Relaxed structures from a DFT study of Ir substituting for Al at the asymmetric 52.2° grain boundary (3 -4 0)/(2 -11 10) (Σ75) in CsCl-type IrAl

They can include metastable forms and reference structures, such as a clean host or a free molecule. Learned potentials proposed many of the starting structures, and made any amorphous part.

A form of the boundary (Al155Ir163), relaxed in r2SCAN:
318
Lattice="8.9808 0 -0.0015 -2.9936 14.968 0.012 1.2672 -11.6139 32.685" pbc="T T T"
Ir 1.494 0.001 0.004
Ir 4.49 0 0
Al -0.014 12.872 0.311
Al 2.986 12.873 0.306
Al 5.974 12.874 0.309
Ir -1.511 10.769 0.586
Ir 1.482 10.77 0.585
Ir 4.474 10.773 0.58
Al -0.009 8.668 0.881
Al 2.982 8.669 0.877
Al 5.982 8.67 0.885
Ir 1.503 6.583 1.205
Ir 4.496 6.587 1.202
Ir 7.489 6.587 1.205
Al 0.016 4.499 1.524
Al 3.008 4.496 1.521
Al 6.005 4.5 1.521
Ir 1.509 2.39 1.788
Ir 4.505 2.387 1.77
Ir 7.506 2.392 1.776
Al 0.001 0.291 2.117
Al 2.989 0.288 2.109
Al 6 0.289 2.086
Ir -1.51 13.172 2.377
Ir 1.488 13.163 2.384
Ir 4.474 13.176 2.383
Al -0.015 11.065 2.686
Al 2.969 11.069 2.683
Al 5.955 11.072 2.675
Ir -1.505 8.952 2.963
Ir 1.483 8.953 2.961
Ir 4.459 8.962 2.95
Al 0.019 6.866 3.359
Al 3.005 6.863 3.362
Al 5.983 6.862 3.364
Ir 1.526 4.788 3.59
Ir 4.505 4.782 3.572
Ir 7.515 4.796 3.576
Al 0.046 2.695 3.911
Al 3.03 2.686 3.884
Al 6.026 2.691 3.851
Ir 4.523 0.571 4.136
Ir 1.498 0.58 4.186
Ir 7.477 0.595 4.179
Al 2.967 -1.522 4.518
Al 8.93 -1.507 4.535
Al 5.984 -1.51 4.551
Ir 1.475 11.34 4.735
Ir -1.545 11.364 4.685
Ir 4.432 11.369 4.713
Al 5.927 9.249 4.987
Al 2.898 9.231 5.097
Al 0.001 9.252 5.094
Ir -1.482 7.155 5.413
Ir 1.487 7.152 5.428
Ir 4.502 7.164 5.413
Al 0.082 5.075 5.816
Al 3.071 5.101 5.831
Al 6.003 5.107 5.81
Ir 1.604 3.007 5.915
Ir 4.603 2.986 5.869
Ir 7.521 3.021 5.878
Al 3.165 0.846 6.218
Al -0.131 0.856 6.329
Al 5.96 0.808 6.481
Ir 1.457 -1.271 6.55
Ir 4.459 -1.263 6.551
Ir 7.446 -1.248 6.644
Al -0.102 11.643 6.822
Ir -1.649 9.596 6.93
Al 5.908 11.661 6.859
Ir 4.416 9.568 6.957
Al 2.913 11.686 7.012
Ir 1.392 9.587 7.223
Al 0.19 7.288 7.727
Al 6.14 7.376 7.737
Ir 7.521 5.246 7.828
Al 0.059 3.165 7.949
Ir 4.557 5.244 7.93
Ir 1.625 1.134 7.986
Ir 1.688 5.277 7.964
Ir 6.124 2.577 8.133
Al 3.379 2.962 8.057
Ir 3.916 7.794 8.811
Al 2.798 -0.92 8.891
Ir 1.237 -2.972 9.054
Al 5.719 9.807 9.064
Al 7.625 -2.307 9.181
Ir -0.739 9.066 9.203
Ir 3.153 10.501 9.218
Al 0.738 11.139 9.264
Ir 5.164 -1.588 9.391
Al 6.625 0.53 9.435
Ir 0.104 -0.277 9.644
Ir 4.094 1.259 9.892
Al 1.589 1.997 10.16
Ir 8.083 2.606 10.168
Al 0.532 4.744 10.176
Al 5.527 3.385 10.267
Ir 3.075 4.096 10.286
Ir 7.085 5.367 10.55
Al 4.662 6.103 10.452
Ir 2.124 6.696 10.686
Al -0.317 7.353 10.763
Ir 6.14 8.156 10.943
Al 3.611 8.817 11.013
Ir 1.168 9.551 11.192
Al -1.346 10.334 11.184
Ir 8.151 -3.985 11.251
Al 5.624 -3.272 11.315
Ir 3.128 -2.557 11.432
Al 0.649 -1.9 11.417
Ir 7.098 -1.207 11.621
Al 4.624 -0.485 11.623
Ir 2.121 0.19 11.857
Al -0.39 0.862 11.867
Ir 6.093 1.586 12.095
Al 3.603 2.308 12.119
Ir 1.109 3.041 12.328
Al 7.584 3.695 12.358
Ir 5.081 4.403 12.53
Al 2.604 5.117 12.56
Ir 0.116 5.765 12.732
Al 6.615 6.47 12.772
Ir 4.133 7.172 12.914
Al 1.641 7.836 12.936
Ir -0.865 8.566 13.097
Al 5.631 9.273 13.137
Al 3.636 -4.284 13.306
Ir 3.159 9.983 13.292
Ir 1.134 -3.582 13.439
Al 7.618 -2.879 13.496
Ir 5.117 -2.19 13.63
Al 2.626 -1.493 13.708
Ir 0.127 -0.803 13.82
Al 6.614 -0.107 13.896
Ir 4.112 0.593 14.037
Al 1.622 1.29 14.102
Ir 8.112 1.99 14.261
Al 5.609 2.681 14.343
Ir 3.113 3.387 14.482
Al 0.622 4.088 14.593
Ir 7.104 4.775 14.692
Al 4.612 5.481 14.79
Ir 2.127 6.183 14.891
Al -0.373 6.876 14.963
Ir 6.117 7.575 15.081
Al 3.628 8.28 15.159
Al 1.631 -5.297 15.326
Ir 1.133 8.973 15.254
Ir 8.125 -4.588 15.436
Al 5.625 -3.894 15.519
Ir 3.127 -3.199 15.612
Al 0.634 -2.491 15.713
Ir 7.118 -1.798 15.812
Al 4.62 -1.096 15.909
Ir 2.126 -0.398 16.017
Al -0.366 0.298 16.115
Ir 6.12 0.995 16.222
Al 3.625 1.69 16.347
Ir 1.129 2.385 16.46
Al 7.615 3.081 16.567
Ir 5.123 3.777 16.665
Al 2.629 4.476 16.773
Ir 0.131 5.178 16.871
Al 6.615 5.871 16.97
Ir 4.122 6.579 17.07
Al 1.624 7.274 17.163
Ir -0.876 7.967 17.246
Ir 6.116 -5.594 17.428
Al 5.618 8.676 17.356
Al 3.621 -4.901 17.523
Ir 1.132 -4.196 17.601
Al 7.622 -3.497 17.719
Ir 5.122 -2.804 17.791
Al 2.637 -2.102 17.892
Ir 0.145 -1.396 17.991
Al 6.627 -0.708 18.089
Ir 4.136 -0.008 18.2
Al 1.641 0.699 18.339
Ir -0.863 1.389 18.421
Al 5.627 2.089 18.58
Ir 3.137 2.787 18.645
Al 0.635 3.486 18.786
Ir 7.122 4.182 18.862
Al 4.623 4.873 18.974
Ir 2.132 5.569 19.052
Al -0.369 6.259 19.186
Ir 6.115 6.961 19.243
Ir 4.09 -6.604 19.39
Al 3.613 7.664 19.376
Al 1.618 -5.894 19.545
Ir 8.114 -5.187 19.586
Al 5.608 -4.457 19.746
Ir 3.116 -3.793 19.768
Al 0.634 -3.091 19.91
Ir 7.133 -2.386 19.95
Al 4.645 -1.738 20.122
Ir 2.168 -1.024 20.152
Al -0.335 -0.316 20.324
Ir 6.14 0.339 20.354
Al 3.646 1.071 20.563
Ir 1.157 1.793 20.587
Al 7.639 2.517 20.815
Ir 5.128 3.189 20.825
Al 2.625 3.864 21.06
Ir 0.151 4.586 21.061
Al 6.6 5.279 21.265
Ir 4.121 5.936 21.25
Ir 2.092 -7.604 21.419
Al 1.625 6.651 21.368
Al 8.595 -6.955 21.498
Ir 6.081 -6.172 21.49
Al 3.638 -5.437 21.669
Ir 1.109 -4.777 21.739
Al 7.566 -3.974 21.919
Ir 5.125 -3.317 21.996
Ir 0.164 -1.987 22.132
Al 2.587 -2.724 22.23
Ir 4.174 -0.716 22.396
Al 1.722 -0.006 22.415
Al 6.717 -1.365 22.506
Ir -0.834 0.774 22.514
Al 5.66 1.382 22.522
Ir 3.155 2.121 22.79
Ir 7.145 3.656 23.038
Al 0.624 2.849 23.247
Ir 2.085 4.967 23.291
Al 6.511 -7.759 23.418
Ir 4.096 -7.122 23.464
Ir 7.988 -5.687 23.479
Al -0.376 5.686 23.501
Al 1.53 -6.428 23.618
Ir 6.012 6.351 23.629
Al 4.451 4.299 23.791
Ir 3.333 -4.415 23.871
Ir 1.125 0.803 24.549
Al 3.87 0.417 24.625
Ir 5.561 -1.898 24.718
Al 7.19 0.215 24.733
Ir 5.624 2.245 24.696
Ir 2.692 -1.865 24.752
Al 1.109 -3.997 24.945
Ir -0.272 -1.866 24.854
Al 7.06 -3.909 24.955
Ir 5.857 -6.208 25.459
Al 4.336 -8.307 25.67
Ir 2.833 -6.189 25.725
Al 1.341 -8.282 25.823
Ir 8.898 -6.217 25.752
Al 7.351 -8.263 25.86
Ir -0.197 4.627 26.038
Ir 2.79 4.642 26.131
Ir 5.792 4.651 26.132
Al 1.289 2.572 26.201
Al 7.38 2.523 26.353
Al 4.084 2.533 26.464
Ir -0.272 0.358 26.804
Ir 2.646 0.393 26.813
Ir 5.645 0.372 26.767
Al 1.246 -1.727 26.872
Al 4.178 -1.722 26.851
Al 7.167 -1.696 26.866
Ir 2.747 -3.785 27.269
Ir 5.762 -3.773 27.254
Ir 8.731 -3.776 27.269
Al 4.351 -5.852 27.585
Al 7.248 -5.872 27.588
Al 1.322 -5.87 27.695
Ir 5.774 -7.96 27.947
Ir 2.817 -7.99 27.969
Ir 8.794 -7.985 27.997
Al -1.681 4.886 28.147
Al 1.265 4.889 28.131
Al 4.282 4.901 28.164
Ir -0.228 2.784 28.503
Ir 2.726 2.808 28.547
Ir 5.751 2.799 28.496
Al 1.223 0.688 28.831
Al 4.219 0.694 28.798
Al 7.203 0.684 28.772
Ir -0.266 -1.417 29.106
Ir 2.744 -1.403 29.11
Ir 5.723 -1.409 29.092
Al 1.266 -3.483 29.318
Al 4.244 -3.484 29.32
Al 7.231 -3.486 29.323
Ir 2.79 -5.582 29.732
Ir 5.766 -5.574 29.721
Ir 8.755 -5.573 29.719
Al 1.294 -7.693 30.008
Al 4.281 -7.689 29.999
Al 7.264 -7.686 29.996
Ir 2.775 -9.797 30.299
Ir 5.761 -9.784 30.298
Ir 8.759 -9.793 30.305
Al 1.25 3.09 30.596
Al 4.26 3.091 30.573
Al 7.249 3.088 30.565
Ir -0.257 0.987 30.906
Ir 2.744 0.992 30.912
Ir 5.74 0.989 30.894
Al 1.244 -1.12 31.161
Al 4.241 -1.116 31.161
Al 7.233 -1.12 31.158
Ir -0.24 -3.208 31.478
Ir 2.754 -3.208 31.48
Ir 5.746 -3.204 31.477
Al 1.267 -5.291 31.797
Al 4.267 -5.29 31.805
Al 7.258 -5.289 31.801
Ir 2.775 -7.394 32.102
Ir 5.767 -7.391 32.097
Ir 8.76 -7.389 32.097
Al 1.275 -9.495 32.373
Al 4.263 -9.494 32.376
Al 7.263 -9.493 32.371
Ir 8.749 -11.59 32.666

A form of the boundary (Al161Ir169), relaxed in r2SCAN:
330
Lattice="8.9808 0 -0.0035 -2.9936 14.968 0.014 1.1037 -7.3319 33.8494" pbc="T T T"
Ir 1.497 -0.001 0.012
Ir 4.49 0 0
Al 0.01 12.87 0.325
Al 3.001 12.87 0.323
Al 6 12.87 0.325
Ir -1.481 10.774 0.607
Ir 1.51 10.776 0.607
Ir 4.504 10.775 0.605
Al 0.009 8.678 0.9
Al 3.003 8.678 0.895
Al 5.998 8.678 0.9
Ir 1.493 6.583 1.192
Ir 4.489 6.581 1.182
Ir 7.482 6.583 1.192
Al -0.015 4.49 1.502
Al 2.98 4.488 1.499
Al 5.976 4.49 1.502
Ir 1.478 2.39 1.765
Ir 4.475 2.395 1.763
Ir 7.469 2.391 1.77
Al -0.011 0.285 2.084
Al 2.984 0.289 2.091
Al 5.977 0.291 2.084
Ir -1.486 13.165 2.406
Ir 1.506 13.17 2.41
Ir 4.495 13.168 2.398
Al 0.043 11.076 2.728
Al 3.004 11.075 2.723
Al 6.005 11.073 2.719
Ir -1.47 8.962 2.975
Ir 1.525 8.973 2.974
Ir 4.503 8.965 2.964
Al 0.013 6.869 3.314
Al 3.003 6.864 3.295
Al 5.972 6.867 3.312
Ir 1.48 4.779 3.573
Ir 4.47 4.785 3.564
Ir 7.468 4.792 3.574
Al -0.038 2.7 3.881
Al 2.952 2.699 3.87
Al 5.961 2.703 3.878
Ir 1.462 0.592 4.137
Ir 4.472 0.59 4.132
Ir 7.455 0.587 4.139
Al 0.01 13.448 4.595
Al 3.021 13.437 4.576
Al 5.992 13.445 4.566
Ir -1.446 11.348 4.761
Ir 4.52 11.336 4.757
Ir 1.556 11.366 4.807
Al 3.027 9.246 5.125
Al 6.048 9.246 5.061
Al 0.094 9.266 5.095
Ir 1.515 7.152 5.338
Ir 4.493 7.158 5.349
Ir 7.492 7.141 5.358
Al -0.008 5.074 5.79
Al 2.949 5.122 5.789
Al 5.924 5.099 5.775
Ir 1.423 3.007 5.922
Ir 4.417 3.018 5.882
Ir 7.425 3.018 5.915
Al 2.922 0.849 6.184
Al 5.944 0.844 6.241
Al -0.13 0.89 6.252
Ir 1.475 -1.196 6.604
Ir 4.496 -1.241 6.615
Ir 7.516 -1.21 6.577
Al 6.093 11.584 6.815
Al 0.05 11.676 7.022
Ir -1.37 9.529 7.076
Ir 4.615 9.497 7.057
Ir 1.624 9.588 7.182
Al 3.097 11.745 7.323
Al 0.063 7.329 7.375
Al 5.946 7.412 7.5
Ir 7.419 5.398 7.839
Ir 1.534 5.339 7.95
Ir 4.367 5.445 7.907
Al 2.883 3.227 8.049
Al 5.78 3.379 8.046
Ir 1.361 1.168 8.131
Ir 4.318 1.224 8.1
Al -0.11 3.322 8.225
Ir 7.262 1.379 8.272
Al 2.585 7.779 8.75
Ir 5.333 12.324 8.921
Al 3.535 -1.27 9.055
Al 6.324 9.553 9.2
Ir -0.054 8.726 9.287
Ir 3.776 10.026 9.415
Al 1.347 10.758 9.427
Ir -1.052 11.554 9.411
Ir 2.848 12.714 9.832
Al 7.627 -0.402 9.859
Ir 1.125 -0.861 9.963
Al 2.694 1.206 10.216
Al 5.65 5.566 10.155
Ir 5.205 0.444 10.311
Ir 4.172 3.363 10.294
Ir 0.088 1.885 10.399
Al 6.637 2.564 10.437
Al 1.558 4.028 10.397
Ir -0.934 4.74 10.601
Ir 3.06 6.095 10.644
Al 0.528 6.787 10.692
Ir 6.97 7.588 10.992
Al 4.489 8.203 11.011
Ir 1.97 8.9 11.283
Al -0.574 9.743 11.398
Ir 5.905 10.386 11.485
Al 3.435 11.06 11.614
Ir 0.946 11.757 11.747
Al 1.507 -2.525 11.759
Ir 8.008 -1.872 11.947
Al 5.536 -1.182 12.078
Ir 3.075 -0.433 12.144
Al 0.575 0.204 12.174
Al 4.577 1.685 12.346
Ir 7.09 0.929 12.383
Ir 2.083 2.363 12.452
Al -0.438 3.065 12.522
Ir 6.047 3.758 12.65
Al 3.568 4.438 12.596
Ir 1.054 5.137 12.783
Al 7.519 5.858 12.807
Ir 5.013 6.512 12.957
Al 2.535 7.192 13.011
Ir 0.029 7.912 13.231
Al 6.498 8.614 13.243
Ir 4 9.308 13.446
Al 1.502 10.012 13.508
Ir -1.004 10.728 13.683
Al 5.501 11.418 13.772
Ir 6.003 -2.86 13.921
Al 3.517 -2.135 13.988
Ir 1.045 -1.445 14.107
Al 7.54 -0.76 14.178
Ir 5.046 -0.042 14.324
Al 2.556 0.662 14.343
Ir 0.081 1.357 14.492
Al 6.545 2.065 14.538
Ir 4.044 2.752 14.646
Al 1.553 3.449 14.705
Ir -0.942 4.146 14.826
Al 5.53 4.841 14.888
Ir 3.034 5.523 14.984
Al 0.542 6.222 15.074
Ir 7.015 6.914 15.184
Al 4.532 7.597 15.257
Ir 2.038 8.306 15.408
Al -0.461 9 15.491
Ir 6.022 9.703 15.618
Al 3.533 10.397 15.731
Ir 1.031 11.112 15.843
Al 1.533 -3.145 15.957
Ir 8.025 -2.445 16.064
Al 5.527 -1.737 16.175
Ir 3.037 -1.035 16.274
Al 0.549 -0.335 16.373
Ir 7.043 0.358 16.475
Al 4.538 1.062 16.572
Ir 2.057 1.751 16.666
Al -0.444 2.444 16.748
Ir 6.035 3.138 16.839
Al 3.539 3.833 16.928
Ir 1.056 4.498 17.021
Al 7.535 5.192 17.112
Ir 5.034 5.885 17.194
Al 2.553 6.574 17.288
Ir 0.048 7.278 17.385
Al 6.542 7.971 17.487
Ir 4.054 8.671 17.586
Al 1.564 9.373 17.685
Ir -0.934 10.081 17.796
Al 5.558 10.781 17.903
Ir 6.059 -3.476 18.017
Al 3.558 -2.761 18.129
Ir 1.069 -2.067 18.242
Al 7.552 -1.364 18.368
Ir 5.053 -0.67 18.452
Al 2.558 0.039 18.603
Ir 0.076 0.722 18.676
Al 6.549 1.414 18.786
Ir 4.057 2.113 18.876
Al 1.561 2.795 18.972
Ir 8.033 3.49 19.034
Al 5.538 4.187 19.154
Ir 3.047 4.884 19.214
Al 0.546 5.571 19.322
Ir 7.01 6.279 19.368
Al 4.535 6.974 19.517
Ir 2.045 7.678 19.536
Al -0.449 8.396 19.682
Ir 6.046 9.081 19.753
Al 3.574 9.771 19.872
Ir 1.088 10.496 19.938
Al 1.59 -3.782 20.088
Ir 8.095 -3.092 20.177
Al 5.589 -2.376 20.352
Ir 3.091 -1.672 20.414
Al 0.593 -0.978 20.617
Ir 7.062 -0.276 20.629
Al 4.556 0.444 20.849
Ir 2.078 1.124 20.903
Al -0.428 1.779 21.053
Ir 6.037 2.499 21.077
Ir 1.044 3.878 21.21
Al 3.523 3.198 21.264
Al 7.528 4.571 21.338
Ir 5.008 5.273 21.408
Al 2.514 5.951 21.514
Ir 0 6.707 21.477
Al 6.516 7.432 21.686
Ir 4.016 8.069 21.716
Al 1.555 8.819 21.782
Ir -0.917 9.508 21.913
Ir 6.145 -4.121 22.113
Al 5.583 10.161 22.101
Al 3.656 -3.424 22.246
Ir 1.185 -2.75 22.375
Al 7.664 -2.107 22.462
Ir 5.121 -1.264 22.576
Al 2.602 -0.566 22.849
Ir 0.121 0.048 22.868
Al 6.563 0.849 23.167
Ir 4.031 1.541 23.216
Ir 8.025 2.896 23.259
Al 0.454 5.072 23.423
Al 5.533 3.608 23.463
Ir 7.003 5.751 23.461
Ir 1.886 7.192 23.549
Ir 2.919 4.273 23.566
Al 4.397 6.43 23.644
Al 1.441 2.07 23.705
Ir 5.966 8.497 23.896
Ir 4.243 -5.078 24.028
Al -0.536 8.038 24.001
Ir 8.143 -3.918 24.448
Al 5.744 -3.122 24.433
Ir 3.315 -2.39 24.444
Ir 7.145 -1.09 24.573
Al 0.767 -1.917 24.66
Al 3.556 8.906 24.805
Ir 1.758 -4.688 24.939
Al 4.506 -0.143 25.11
Al 7.201 4.314 25.635
Ir -0.171 6.257 25.588
Ir 5.73 6.469 25.728
Al 1.311 4.257 25.814
Al 4.208 4.409 25.811
Ir 2.773 6.412 25.76
Ir 5.557 2.297 25.91
Ir -0.328 2.238 26.021
Ir 2.724 2.191 25.953
Al 1.145 0.224 26.36
Al 3.994 -4.109 26.537
Al 7.028 0.307 26.485
Ir 5.467 -1.952 26.678
Al 7.041 -4.04 26.838
Ir 2.476 -1.861 26.803
Ir 8.461 -1.893 26.784
Al 0.998 -3.947 27.045
Ir 2.595 8.877 27.245
Ir -0.425 8.846 27.283
Ir 5.616 8.833 27.255
Al 7.22 6.746 27.608
Al 1.147 6.792 27.619
Al 4.169 6.787 27.676
Ir -0.334 4.618 27.945
Ir 5.668 4.629 27.938
Ir 2.674 4.618 27.978
Al 1.167 2.537 28.085
Al 4.141 2.514 28.071
Al 7.099 2.562 28.07
Ir -0.401 0.495 28.502
Ir 2.598 0.478 28.511
Ir 5.576 0.484 28.522
Al 4.064 -1.61 28.735
Al 1.043 -1.609 28.799
Al 6.997 -1.63 28.765
Ir 2.571 -3.7 29.103
Ir 5.535 -3.73 29.053
Ir 8.537 -3.712 29.099
Al 1.099 -5.809 29.294
Al 4.07 -5.801 29.284
Al 7.081 -5.812 29.265
Ir -0.364 7.049 29.721
Ir 2.619 7.046 29.727
Ir 5.629 7.044 29.723
Al 1.13 4.933 29.982
Al 4.139 4.937 29.99
Al 7.129 4.936 29.979
Ir -0.377 2.844 30.286
Ir 2.621 2.851 30.296
Ir 5.611 2.857 30.287
Al 1.119 0.769 30.548
Al 7.078 0.767 30.546
Al 4.088 0.772 30.565
Ir 2.588 -1.328 30.896
Ir 5.566 -1.337 30.886
Ir 8.561 -1.326 30.885
Al 1.086 -3.437 31.141
Al 4.087 -3.439 31.137
Al 7.048 -3.44 31.132
Ir 2.596 -5.532 31.462
Ir 5.585 -5.534 31.45
Ir 8.577 -5.529 31.454
Al 1.114 7.345 31.776
Al 4.107 7.348 31.769
Al 7.102 7.351 31.776
Ir -0.378 5.245 32.09
Ir 2.616 5.241 32.097
Ir 5.613 5.246 32.095
Al 1.115 3.146 32.358
Al 4.11 3.148 32.361
Al 7.106 3.146 32.358
Ir -0.391 1.053 32.668
Ir 2.602 1.055 32.678
Ir 5.598 1.053 32.668
Al 1.093 -1.042 32.96
Al 4.088 -1.042 32.965
Al 7.082 -1.042 32.96
Ir 2.587 -3.139 33.255
Ir 5.581 -3.139 33.253
Ir 8.572 -3.138 33.253
Al 1.091 -5.234 33.535
Al 4.09 -5.234 33.537
Al 7.08 -5.233 33.535
Ir 5.594 7.637 33.848
